Relaxed structures from a DFT study of these cases:
- MoOCl4 adsorbed on a full inhibitor layer of ethanol (bound by EtOH → C2H5O* + ½ H2; 6.7 per nm²) on bare TiN(100)
- the reaction MoOCl4 → MoOCl3* + Cl* at a full inhibitor layer of ethanol (bound by EtOH → C2H5O* + ½ H2; 6.7 per nm²) on bare TiN(100)
- the reaction [C2H5O]* + MoOCl4 → Cl* + [C2H5O]MoOCl3 at a full inhibitor layer of ethanol (bound by EtOH → C2H5O* + ½ H2; 6.7 per nm²) on bare TiN(100)
- MoOCl4 adsorbed on a full inhibitor layer of ethanol (bound by EtOH → C2H5O* + ½ H2; 6.7 per nm²), less one molecule per cell, on bare TiN(100)
- the reaction [C2H5O]* + MoOCl4 → Cl* + [C2H5O]MoOCl3 at a full inhibitor layer of ethanol (bound by EtOH → C2H5O* + ½ H2; 6.7 per nm²), less one molecule per cell, on bare TiN(100)

They can include metastable forms and reference structures, such as a clean host or a free molecule. Learned potentials proposed many of the starting structures, and made any amorphous part.

A slab (C22Cl4H55MoN80O12Ti80), relaxed in r2SCAN+rVV10 with the first 80 atoms held:
254
Lattice="13.3585 0 0 0 13.3585 0 0 0 27.5" pbc="T T F"
N 0 0 6
N 6.679 0 6
Ti 4.676 0.668 6
Ti 11.355 0.668 6
N 2.672 1.336 6
N 9.351 1.336 6
Ti 0.668 2.004 6
Ti 7.347 2.004 6
N 5.343 2.672 6
N 12.023 2.672 6
Ti 3.34 3.34 6
Ti 10.019 3.34 6
N 1.336 4.008 6
N 8.015 4.008 6
Ti 6.011 4.676 6
Ti 12.691 4.676 6
N 4.008 5.343 6
N 10.687 5.343 6
Ti 2.004 6.011 6
Ti 8.683 6.011 6
N 0 6.679 6
N 6.679 6.679 6
Ti 4.676 7.347 6
Ti 11.355 7.347 6
N 2.672 8.015 6
N 9.351 8.015 6
Ti 0.668 8.683 6
Ti 7.347 8.683 6
N 5.343 9.351 6
N 12.023 9.351 6
Ti 3.34 10.019 6
Ti 10.019 10.019 6
N 1.336 10.687 6
N 8.015 10.687 6
Ti 6.011 11.355 6
Ti 12.691 11.355 6
N 4.008 12.023 6
N 10.687 12.023 6
Ti 2.004 12.691 6
Ti 8.683 12.691 6
Ti 0 0 8.112
Ti 6.679 0 8.112
N 4.676 0.668 8.112
N 11.355 0.668 8.112
Ti 2.672 1.336 8.112
Ti 9.351 1.336 8.112
N 0.668 2.004 8.112
N 7.347 2.004 8.112
Ti 5.343 2.672 8.112
Ti 12.023 2.672 8.112
N 3.34 3.34 8.112
N 10.019 3.34 8.112
Ti 1.336 4.008 8.112
Ti 8.015 4.008 8.112
N 6.011 4.676 8.112
N 12.691 4.676 8.112
Ti 4.008 5.343 8.112
Ti 10.687 5.343 8.112
N 2.004 6.011 8.112
N 8.683 6.011 8.112
Ti 0 6.679 8.112
Ti 6.679 6.679 8.112
N 4.676 7.347 8.112
N 11.355 7.347 8.112
Ti 2.672 8.015 8.112
Ti 9.351 8.015 8.112
N 0.668 8.683 8.112
N 7.347 8.683 8.112
Ti 5.343 9.351 8.112
Ti 12.023 9.351 8.112
N 3.34 10.019 8.112
N 10.019 10.019 8.112
Ti 1.336 10.687 8.112
Ti 8.015 10.687 8.112
N 6.011 11.355 8.112
N 12.691 11.355 8.112
Ti 4.008 12.023 8.112
Ti 10.687 12.023 8.112
N 2.004 12.691 8.112
N 8.683 12.691 8.112
Ti 4.661 0.637 10.221
Ti 11.352 0.695 10.25
Ti 0.674 1.98 10.23
Ti 7.368 2 10.24
N 5.35 2.667 10.247
Ti 3.34 3.322 10.22
Ti 10.013 3.357 10.238
N 1.333 4.015 10.235
Ti 12.647 4.647 10.203
Ti 6.02 4.708 10.227
Ti 2.052 6.041 10.206
Ti 8.671 5.968 10.227
N 0.006 6.671 10.227
Ti 4.671 7.317 10.222
Ti 11.349 7.362 10.21
N 9.345 8.009 10.233
Ti 0.669 8.693 10.211
Ti 7.343 8.676 10.224
N 5.343 9.349 10.242
N 12.023 9.355 10.249
Ti 3.338 10.011 10.224
Ti 10.022 10.039 10.229
N 1.336 10.705 10.24
Ti 12.675 11.35 10.241
Ti 6.024 11.383 10.216
Ti 2.02 12.73 10.232
Ti 8.669 12.67 10.23
N 6.679 0.006 10.256
N 2.674 1.339 10.251
N 9.352 1.334 10.257
N 12.022 2.673 10.264
N 8.011 3.998 10.262
N 4.013 5.332 10.265
N 10.68 5.35 10.261
N 6.681 6.679 10.262
N 2.677 8.021 10.253
N 8.013 10.678 10.254
N 4.006 12.015 10.265
N 10.684 12.035 10.256
N 13.354 13.353 10.266
Ti 5.334 2.661 12.212
Ti 1.357 3.99 12.198
Ti 0.003 6.69 12.189
Ti 9.356 8.037 12.203
Ti 5.338 9.342 12.213
Ti 1.328 10.685 12.218
N 4.666 0.676 12.3
N 11.346 0.688 12.285
Ti 9.38 1.331 12.337
N 0.687 2.023 12.3
N 7.335 2.004 12.307
N 3.334 3.32 12.308
N 10.025 3.357 12.299
N 6.01 4.657 12.3
N 12.708 4.706 12.276
N 1.992 6.005 12.307
N 8.673 6.02 12.306
N 4.675 7.355 12.314
N 11.365 7.367 12.277
N 0.678 8.681 12.281
N 7.343 8.671 12.295
N 3.33 10.002 12.304
N 10.022 9.996 12.324
N 6.016 11.33 12.285
N 12.698 11.355 12.329
Ti 10.679 11.973 12.319
N 1.995 12.694 12.336
N 8.677 12.672 12.289
Ti 13.336 0.054 12.357
Ti 3.997 5.342 12.546
Ti 10.678 5.371 12.549
Ti 3.996 12.025 12.536
Ti 12.042 2.744 12.575
Ti 7.999 3.981 12.646
Ti 6.694 6.676 12.598
Ti 2.667 8.017 12.578
Ti 12.048 9.333 12.575
Ti 7.988 10.671 12.589
Ti 6.696 13.34 12.555
Ti 2.679 1.328 12.673
O 6.651 0.037 14.327
O 10.691 5.66 14.33
O 4.061 11.794 14.334
O 12.942 0.352 14.448
O 12.247 3.019 14.351
O 7.979 3.949 14.42
O 4.014 5.14 14.351
O 6.643 6.772 14.4
O 2.531 7.896 14.385
O 12.279 9.311 14.357
O 7.995 10.487 14.373
O 2.693 1.238 14.458
H 4.481 9.809 14.605
H 12.936 4.903 14.717
Cl 9.561 1.359 14.786
H 10.909 7.63 14.825
H 4.292 3.175 14.858
Cl 10.64 11.798 14.884
H 1.968 6.039 15.021
H 0.84 9.5 15.041
H 5.695 4.254 15.086
H 9.305 6.921 15.122
H 0.704 7.291 15.101
C 4.622 10.781 15.121
H 6.683 1.852 15.239
H 1.491 3.302 15.159
C 4.606 4.179 15.192
C 10.387 6.736 15.185
H 8.081 8.622 15.175
H 9.597 9.529 15.208
H 13.164 10.934 15.239
H 5.699 10.965 15.215
H 5.137 0.977 15.287
C 12.775 3.959 15.255
C 1.778 7.091 15.264
H 6.004 8.494 15.298
C 8.512 9.614 15.346
C 13.184 9.841 15.302
C 6.223 0.865 15.374
H 4.884 7.128 15.366
C 5.94 7.407 15.443
H 2.38 12.833 15.434
Mo 11.682 0.393 15.612
C 2.26 0.545 15.622
H 1.203 0.744 15.744
H 9.578 4.06 15.661
C 8.507 4.268 15.69
H 8.358 5.341 15.824
C 0.703 3.499 15.893
H 12.023 4.144 16.021
H 2.874 10.51 16.349
H 0.549 2.597 16.485
C 3.944 10.686 16.473
H 1.046 4.286 16.57
C 4.188 4.369 16.636
C 10.787 6.482 16.626
C 6.612 0.274 16.713
H 3.106 4.303 16.736
H 11.866 6.341 16.709
C 2.147 7.367 16.706
C 12.801 9.394 16.695
C 8.207 10.111 16.744
H 7.695 0.155 16.769
H 8.136 2.464 16.822
C 7.883 3.521 16.847
C 6.511 7.047 16.8
H 12.835 8.308 16.773
H 6.151 12.653 16.849
H 4.024 0.674 16.899
C 2.975 0.959 16.887
H 6.8 3.636 16.881
H 3.204 7.154 16.868
H 7.547 7.374 16.895
H 11.793 9.74 16.928
H 7.131 10.133 16.929
H 8.602 11.118 16.877
H 2.899 2.035 17.044
H 4.506 5.339 17.014
H 10.299 5.602 17.043
H 6.481 5.971 16.966
H 1.96 8.407 16.969
H 4.364 9.857 17.048
H 4.078 11.607 17.042
H 10.518 7.35 17.231
Cl 11.275 2.007 17.297
H 4.633 3.595 17.263
H 1.563 6.732 17.376
H 0.117 9.825 17.434
Cl 12.698 12.582 17.36
H 6.293 0.926 17.529
H 8.669 9.458 17.487
H 5.931 7.533 17.589
H 2.477 0.465 17.725
H 8.295 3.932 17.773

A slab (C22Cl4H55MoN80O12Ti80, net moment 2.5 μB), relaxed in r2SCAN+rVV10 with the first 80 atoms held:
254
Lattice="13.3585 0 0 0 13.3585 0 0 0 27.5" pbc="T T F"
N 0 0 6
N 6.679 0 6
Ti 4.676 0.668 6
Ti 11.355 0.668 6
N 2.672 1.336 6
N 9.351 1.336 6
Ti 0.668 2.004 6
Ti 7.347 2.004 6
N 5.343 2.672 6
N 12.023 2.672 6
Ti 3.34 3.34 6
Ti 10.019 3.34 6
N 1.336 4.008 6
N 8.015 4.008 6
Ti 6.011 4.676 6
Ti 12.691 4.676 6
N 4.008 5.343 6
N 10.687 5.343 6
Ti 2.004 6.011 6
Ti 8.683 6.011 6
N 0 6.679 6
N 6.679 6.679 6
Ti 4.676 7.347 6
Ti 11.355 7.347 6
N 2.672 8.015 6
N 9.351 8.015 6
Ti 0.668 8.683 6
Ti 7.347 8.683 6
N 5.343 9.351 6
N 12.023 9.351 6
Ti 3.34 10.019 6
Ti 10.019 10.019 6
N 1.336 10.687 6
N 8.015 10.687 6
Ti 6.011 11.355 6
Ti 12.691 11.355 6
N 4.008 12.023 6
N 10.687 12.023 6
Ti 2.004 12.691 6
Ti 8.683 12.691 6
Ti 0 0 8.112
Ti 6.679 0 8.112
N 4.676 0.668 8.112
N 11.355 0.668 8.112
Ti 2.672 1.336 8.112
Ti 9.351 1.336 8.112
N 0.668 2.004 8.112
N 7.347 2.004 8.112
Ti 5.343 2.672 8.112
Ti 12.023 2.672 8.112
N 3.34 3.34 8.112
N 10.019 3.34 8.112
Ti 1.336 4.008 8.112
Ti 8.015 4.008 8.112
N 6.011 4.676 8.112
N 12.691 4.676 8.112
Ti 4.008 5.343 8.112
Ti 10.687 5.343 8.112
N 2.004 6.011 8.112
N 8.683 6.011 8.112
Ti 0 6.679 8.112
Ti 6.679 6.679 8.112
N 4.676 7.347 8.112
N 11.355 7.347 8.112
Ti 2.672 8.015 8.112
Ti 9.351 8.015 8.112
N 0.668 8.683 8.112
N 7.347 8.683 8.112
Ti 5.343 9.351 8.112
Ti 12.023 9.351 8.112
N 3.34 10.019 8.112
N 10.019 10.019 8.112
Ti 1.336 10.687 8.112
Ti 8.015 10.687 8.112
N 6.011 11.355 8.112
N 12.691 11.355 8.112
Ti 4.008 12.023 8.112
Ti 10.687 12.023 8.112
N 2.004 12.691 8.112
N 8.683 12.691 8.112
Ti 4.661 0.635 10.218
Ti 0.673 1.964 10.222
Ti 7.367 2.002 10.232
N 5.348 2.67 10.245
Ti 3.336 3.327 10.22
Ti 10.01 3.36 10.238
N 1.329 4.01 10.244
Ti 12.65 4.649 10.221
Ti 6.02 4.713 10.224
Ti 2.049 6.043 10.204
Ti 8.675 5.97 10.229
N 0.004 6.669 10.228
Ti 4.669 7.318 10.222
Ti 11.35 7.358 10.215
N 9.346 8.011 10.236
Ti 0.662 8.685 10.211
Ti 7.343 8.678 10.225
N 5.344 9.35 10.241
N 12.022 9.356 10.247
Ti 3.344 10.012 10.22
Ti 10.024 10.04 10.228
N 1.337 10.699 10.238
Ti 6.028 11.382 10.215
Ti 12.679 11.362 10.229
Ti 2.011 12.729 10.226
Ti 8.669 12.674 10.226
N 6.679 0.006 10.254
Ti 11.364 0.688 10.253
N 2.676 1.339 10.252
N 9.357 1.336 10.258
N 12.022 2.67 10.276
N 8.009 4.001 10.26
N 4.012 5.334 10.262
N 10.682 5.348 10.266
N 6.681 6.682 10.262
N 2.676 8.021 10.253
N 8.015 10.68 10.253
N 4.005 12.015 10.264
N 10.685 12.035 10.258
N 13.357 13.355 10.251
Ti 5.34 2.665 12.208
Ti 1.35 3.998 12.205
Ti -0.001 6.687 12.194
Ti 9.357 8.036 12.205
Ti 5.34 9.346 12.212
Ti 1.335 10.673 12.209
N 4.669 0.676 12.289
N 11.338 0.683 12.279
Ti 9.342 1.346 12.345
N 0.69 2.029 12.286
N 7.331 2.011 12.302
N 3.336 3.327 12.306
N 10.024 3.359 12.301
N 6.006 4.664 12.298
N 12.705 4.68 12.328
N 1.989 6.006 12.304
N 8.674 6.026 12.306
N 4.673 7.359 12.313
N 11.365 7.369 12.285
N 0.674 8.68 12.282
N 7.345 8.676 12.297
N 3.331 10.001 12.303
N 10.024 10.001 12.326
N 6.017 11.33 12.285
N 12.703 11.343 12.295
Ti 10.681 11.997 12.334
N 2 12.685 12.321
N 8.677 12.678 12.284
Ti 12.033 2.688 12.491
Ti 3.994 5.345 12.548
Ti 3.994 12.025 12.541
Ti 13.355 0.009 12.593
Ti 2.689 1.342 12.646
Ti 7.989 4.002 12.646
Ti 10.686 5.36 12.559
Ti 6.692 6.683 12.598
Ti 2.665 8.018 12.576
Ti 12.043 9.345 12.587
Ti 7.998 10.675 12.593
Ti 6.687 13.337 12.553
O 6.628 0.042 14.32
O 13.066 0.163 14.306
O 3.99 5.171 14.349
O 10.714 5.646 14.339
O 4.059 11.8 14.333
O 2.724 1.267 14.428
O 7.945 4.01 14.415
O 6.645 6.795 14.398
O 2.505 7.907 14.381
O 12.273 9.384 14.366
O 8.03 10.509 14.374
O 12.16 2.627 14.482
H 12.814 4.567 14.648
Cl 9.418 1.431 14.731
H 4.436 9.816 14.652
H 10.988 7.608 14.846
H 4.212 3.216 14.922
Cl 10.704 12.022 14.854
H 1.891 6.075 15.04
H 5.636 4.27 15.136
H 0.647 7.354 15.063
H 0.822 9.596 15.073
C 4.601 10.794 15.145
H 13.164 11.058 15.146
H 6.614 1.859 15.229
C 4.544 4.222 15.23
C 10.468 6.718 15.217
H 9.389 6.926 15.202
H 6.097 8.575 15.239
H 8.236 8.666 15.206
H 9.705 9.655 15.179
H 5.683 10.96 15.229
H 5.096 0.935 15.29
H 1.383 3.126 15.348
C 12.652 3.709 15.3
C 1.715 7.136 15.256
H 4.899 7.273 15.338
C 8.622 9.683 15.348
C 13.169 9.972 15.29
C 6.185 0.858 15.371
C 5.969 7.498 15.415
H 2.432 12.881 15.443
C 2.283 0.592 15.601
Mo 11.677 0.785 15.573
H 1.216 0.758 15.677
H 9.514 4.101 15.695
C 8.447 4.33 15.696
H 8.315 5.407 15.818
C 0.565 3.367 16.033
H 11.866 3.971 16.004
H 2.857 10.59 16.393
C 3.931 10.752 16.503
H 0.854 4.237 16.63
C 10.922 6.435 16.636
C 6.607 0.286 16.707
H 0.428 2.533 16.725
H 3.02 4.436 16.739
C 4.106 4.477 16.657
H 12.003 6.281 16.673
C 2.053 7.438 16.7
C 12.755 9.633 16.704
C 8.325 10.186 16.744
H 7.694 0.207 16.757
H 8.011 2.537 16.819
C 7.783 3.599 16.841
C 6.507 7.148 16.789
H 4.005 0.78 16.931
C 2.953 1.055 16.873
H 6.704 3.742 16.858
H 3.107 7.23 16.886
H 7.554 7.437 16.892
H 1.86 8.483 16.94
H 12.751 8.553 16.859
H 11.757 10.029 16.901
H 7.251 10.18 16.944
H 8.695 11.205 16.859
H 6.182 12.651 16.851
H 2.866 2.134 16.997
H 4.437 5.456 16.999
H 6.432 6.079 16.979
H 4.085 11.686 17.044
H 10.438 5.553 17.056
H 4.343 9.933 17.099
Cl 12.858 12.964 17.231
H 4.525 3.722 17.325
H 10.685 7.295 17.267
Cl 10.898 2.086 17.417
H 1.456 6.815 17.37
H 0.079 10.093 17.419
H 6.27 0.929 17.523
H 8.816 9.552 17.486
H 5.935 7.676 17.557
H 2.432 0.582 17.709
H 8.193 3.997 17.774

A slab (C20ClH50N80O10Ti80), relaxed in r2SCAN+rVV10 with the first 80 atoms held:
241
Lattice="13.3585 0 0 0 13.3585 0 0 0 27.5" pbc="T T F"
N 0 0 6
N 6.679 0 6
Ti 4.676 0.668 6
Ti 11.355 0.668 6
N 2.672 1.336 6
N 9.351 1.336 6
Ti 0.668 2.004 6
Ti 7.347 2.004 6
N 5.343 2.672 6
N 12.023 2.672 6
Ti 3.34 3.34 6
Ti 10.019 3.34 6
N 1.336 4.008 6
N 8.015 4.008 6
Ti 6.011 4.676 6
Ti 12.691 4.676 6
N 4.008 5.343 6
N 10.687 5.343 6
Ti 2.004 6.011 6
Ti 8.683 6.011 6
N 0 6.679 6
N 6.679 6.679 6
Ti 4.676 7.347 6
Ti 11.355 7.347 6
N 2.672 8.015 6
N 9.351 8.015 6
Ti 0.668 8.683 6
Ti 7.347 8.683 6
N 5.343 9.351 6
N 12.023 9.351 6
Ti 3.34 10.019 6
Ti 10.019 10.019 6
N 1.336 10.687 6
N 8.015 10.687 6
Ti 6.011 11.355 6
Ti 12.691 11.355 6
N 4.008 12.023 6
N 10.687 12.023 6
Ti 2.004 12.691 6
Ti 8.683 12.691 6
Ti 0 0 8.112
Ti 6.679 0 8.112
N 4.676 0.668 8.112
N 11.355 0.668 8.112
Ti 2.672 1.336 8.112
Ti 9.351 1.336 8.112
N 0.668 2.004 8.112
N 7.347 2.004 8.112
Ti 5.343 2.672 8.112
Ti 12.023 2.672 8.112
N 3.34 3.34 8.112
N 10.019 3.34 8.112
Ti 1.336 4.008 8.112
Ti 8.015 4.008 8.112
N 6.011 4.676 8.112
N 12.691 4.676 8.112
Ti 4.008 5.343 8.112
Ti 10.687 5.343 8.112
N 2.004 6.011 8.112
N 8.683 6.011 8.112
Ti 0 6.679 8.112
Ti 6.679 6.679 8.112
N 4.676 7.347 8.112
N 11.355 7.347 8.112
Ti 2.672 8.015 8.112
Ti 9.351 8.015 8.112
N 0.668 8.683 8.112
N 7.347 8.683 8.112
Ti 5.343 9.351 8.112
Ti 12.023 9.351 8.112
N 3.34 10.019 8.112
N 10.019 10.019 8.112
Ti 1.336 10.687 8.112
Ti 8.015 10.687 8.112
N 6.011 11.355 8.112
N 12.691 11.355 8.112
Ti 4.008 12.023 8.112
Ti 10.687 12.023 8.112
N 2.004 12.691 8.112
N 8.683 12.691 8.112
Ti 4.667 0.641 10.223
Ti 11.318 0.683 10.218
Ti 0.7 1.991 10.206
Ti 7.377 1.992 10.245
N 12.018 2.673 10.241
Ti 3.342 3.338 10.217
Ti 9.984 3.362 10.226
N 1.33 4.02 10.234
Ti 6.028 4.706 10.228
Ti 12.653 4.683 10.216
Ti 2.044 6.039 10.21
Ti 8.679 5.974 10.23
N 0.004 6.676 10.23
Ti 4.67 7.318 10.22
Ti 11.35 7.364 10.224
N 9.346 8.008 10.239
Ti 0.666 8.68 10.217
Ti 7.348 8.677 10.228
N 5.346 9.351 10.245
Ti 3.34 10.012 10.222
Ti 10.014 10.03 10.227
N 1.34 10.695 10.23
Ti 12.684 11.32 10.219
Ti 6.022 11.385 10.223
N 10.68 12.028 10.237
Ti 2.045 12.713 10.206
Ti 8.65 12.68 10.224
N 13.357 13.351 10.235
N 6.675 0.009 10.269
N 2.68 1.341 10.255
N 9.349 1.334 10.276
N 5.353 2.67 10.252
N 8.004 3.999 10.267
N 4.014 5.336 10.265
N 10.681 5.349 10.268
N 6.683 6.682 10.265
N 2.675 8.022 10.257
N 12.02 9.349 10.257
N 8.012 10.682 10.258
N 4.014 12.014 10.266
Ti 13.357 0.017 12.208
Ti 5.332 2.674 12.219
Ti 12.018 2.676 12.221
Ti 1.336 3.991 12.204
Ti 13.356 6.687 12.203
Ti 9.361 8.028 12.215
Ti 5.346 9.345 12.212
Ti 1.329 10.681 12.207
Ti 10.697 12.02 12.223
N 4.658 0.685 12.311
N 11.385 0.659 12.303
N 0.646 2.013 12.321
N 7.342 2.005 12.327
N 3.329 3.329 12.3
N 10.031 3.343 12.309
N 6.012 4.662 12.303
N 12.709 4.674 12.325
N 1.986 6.014 12.317
N 8.687 6.017 12.313
N 4.673 7.359 12.311
N 11.363 7.365 12.32
N 0.664 8.687 12.301
N 7.35 8.682 12.303
N 3.337 10.009 12.307
N 10.028 10.015 12.319
N 6.016 11.333 12.311
N 12.697 11.369 12.341
N 1.988 12.689 12.304
N 8.687 12.68 12.302
Ti 9.376 1.323 12.449
Ti 3.986 5.358 12.527
Ti 2.665 1.346 12.557
Ti 8.007 3.985 12.648
Ti 10.695 5.348 12.575
Ti 6.698 6.669 12.573
Ti 2.668 8.03 12.568
Ti 12.031 9.358 12.577
Ti 8.011 10.684 12.59
Ti 3.986 12.024 12.554
Ti 6.682 13.354 12.588
O 3.983 5.155 14.343
O 6.579 0.058 14.359
O 2.461 1.295 14.378
O 8.005 4.012 14.425
O 10.831 5.467 14.36
O 6.645 6.802 14.378
O 2.56 7.998 14.385
O 12.175 9.451 14.404
O 8.12 10.534 14.385
O 3.959 11.868 14.357
H 4.434 3.171 14.638
H 0.524 0.692 14.727
Cl 9.699 1.205 14.783
H 4.186 9.927 14.962
C 4.566 4.155 15.132
H 13.289 4.732 15.144
H 4.889 7.532 15.12
H 6.25 8.678 15.09
H 8.542 8.673 15.139
H 9.9 9.812 15.097
H 0.713 9.902 15.05
H 12.911 11.248 15.065
H 1.806 12.876 15.129
C 1.544 0.583 15.159
H 5.641 4.352 15.206
H 1.952 6.211 15.162
H 11.995 6.906 15.215
H 0.74 7.519 15.187
H 6.394 1.828 15.339
C 1.808 7.285 15.332
C 5.969 7.631 15.288
C 8.824 9.73 15.298
C 13.02 10.17 15.263
C 4.443 10.945 15.296
H 5.538 11.031 15.339
H 4.994 0.728 15.441
C 6.093 0.778 15.458
C 11.53 5.942 15.471
H 9.587 4.078 15.687
C 8.532 4.359 15.683
H 8.463 5.449 15.775
C 12.564 4.931 15.937
H 12.08 3.988 16.201
H 10.809 6.141 16.277
H 2.839 3.884 16.382
C 3.907 4.081 16.494
C 1.516 1.088 16.586
H 1.205 2.134 16.622
H 2.737 11.072 16.609
H 7.74 0.287 16.744
C 6.32 7.267 16.717
C 2.233 7.651 16.741
C 12.693 9.876 16.714
C 8.517 10.148 16.721
C 3.822 11.193 16.658
C 6.652 0.222 16.752
H 7.974 2.589 16.768
C 7.836 3.667 16.836
H 13.105 5.305 16.809
H 6.77 3.891 16.877
H 6.049 6.23 16.923
H 3.287 7.41 16.888
H 7.39 7.384 16.9
H 2.093 8.717 16.925
H 12.797 8.809 16.925
H 7.449 10.057 16.93
H 11.667 10.175 16.938
H 8.808 11.188 16.875
H 6.371 12.535 16.876
H 2.509 1.007 17.032
H 4.033 5.019 17.038
H 4.04 12.206 17.002
H 4.342 3.271 17.085
H 0.815 0.499 17.182
H 5.782 7.912 17.416
H 9.062 9.519 17.429
H 0.007 10.426 17.377
H 4.214 10.484 17.391
H 1.647 7.092 17.474
H 6.268 0.79 17.604
H 8.288 4.01 17.771

A molecule (C2Cl3H5MoO2), relaxed in r2SCAN+rVV10:
13
C2Cl3H5MoO2
C -0.521 1.331 1.028
C -1.323 0.397 0.149
O -0.639 -0.809 -0.128
H -0.29 0.866 1.985
H -1.098 2.238 1.211
H 0.412 1.618 0.539
H -2.275 0.116 0.605
H -1.524 0.853 -0.831
Mo 1.01 -1.337 -0.768
O 0.693 -2.853 -1.357
Cl 0.575 0.212 -2.45
Cl 1.765 -1.584 1.39
Cl 3.212 -1.048 -1.372
